Relaxed crystal structures

Ir3Be2Al (P-3m1), relaxed in r2SCAN:
{"group": "P-3m1", "cell": {"a": 4.046, "c": 4.975}, "sites": [["Al", "1a", 0, 0, 0], ["Be", "2d", "1/3", "2/3", 0.6664], ["Ir", "1b", 0, 0, 0.5], ["Ir", "2d", "1/3", "2/3", 0.1781]]}

IrPtAlSi3 (R3m), relaxed in r2SCAN:
{"group": "R3m", "cell": {"a": 4.045, "c": 19.954}, "sites": [["Ir", "3a", 0, 0, 0], ["Pt", "3a", 0, 0, 0.5058], ["Al", "3a", 0, 0, 0.1258], ["Si", "3a", 0, 0, 0.8783], ["Si", "3a", 0, 0, 0.378], ["Si", "3a", 0, 0, 0.6297]]}

PtAlSi (P4/nmm), relaxed in r2SCAN:
{"group": "P4/nmm", "origin": 2, "cell": {"a": 4.148, "c": 5.696}, "sites": [["Al", "2a", 0.75, 0.25, 0], ["Si", "2b", 0.75, 0.25, 0.5], ["Pt", "2c", 0.25, 0.25, 0.2692]]}

Pt9ZnAl17 (I-4m2), relaxed in r2SCAN:
{"group": "I-4m2", "cell": {"a": 12.523, "c": 5.903}, "sites": [["Zn", "2a", 0, 0, 0], ["Al", "2b", 0, 0, 0.5], ["Al", "8i", 0.3333, 0, 0.0004], ["Al", "8i", 0.3336, 0, 0.4997], ["Al", "8g", 0.3331, 0.3331, 0], ["Al", "8g", 0.1657, 0.1657, 0], ["Pt", "2c", 0, 0.5, 0.25], ["Pt", "8i", 0.1691, 0, 0.7462], ["Pt", "8h", 0.3332, 0.8332, 0.25]]}

PtAlSi (F-43m), relaxed in PBEsol:
{"group": "F-43m", "cell": {"a": 5.793}, "sites": [["Pt", "4a", 0, 0, 0], ["Al", "4c", 0.25, 0.25, 0.25], ["Si", "4d", 0.75, 0.75, 0.75]]}

PtAlSi (Cmce), relaxed in r2SCAN:
{"group": "Cmce", "cell": {"a": 11.525, "b": 5.741, "c": 5.74}, "sites": [["Pt", "8d", 0.1168, 0, 0], ["Al", "8e", 0.25, 0.2523, 0.25], ["Si", "8f", 0, 0.3533, 0.1466]]}

PtAlSi (P42/mmc), relaxed in r2SCAN:
{"group": "P4_2/mmc", "cell": {"a": 4.044, "c": 5.959}, "sites": [["Pt", "2c", 0, 0.5, 0], ["Al", "2e", 0, 0, 0.25], ["Si", "2f", 0.5, 0.5, 0.25]]}
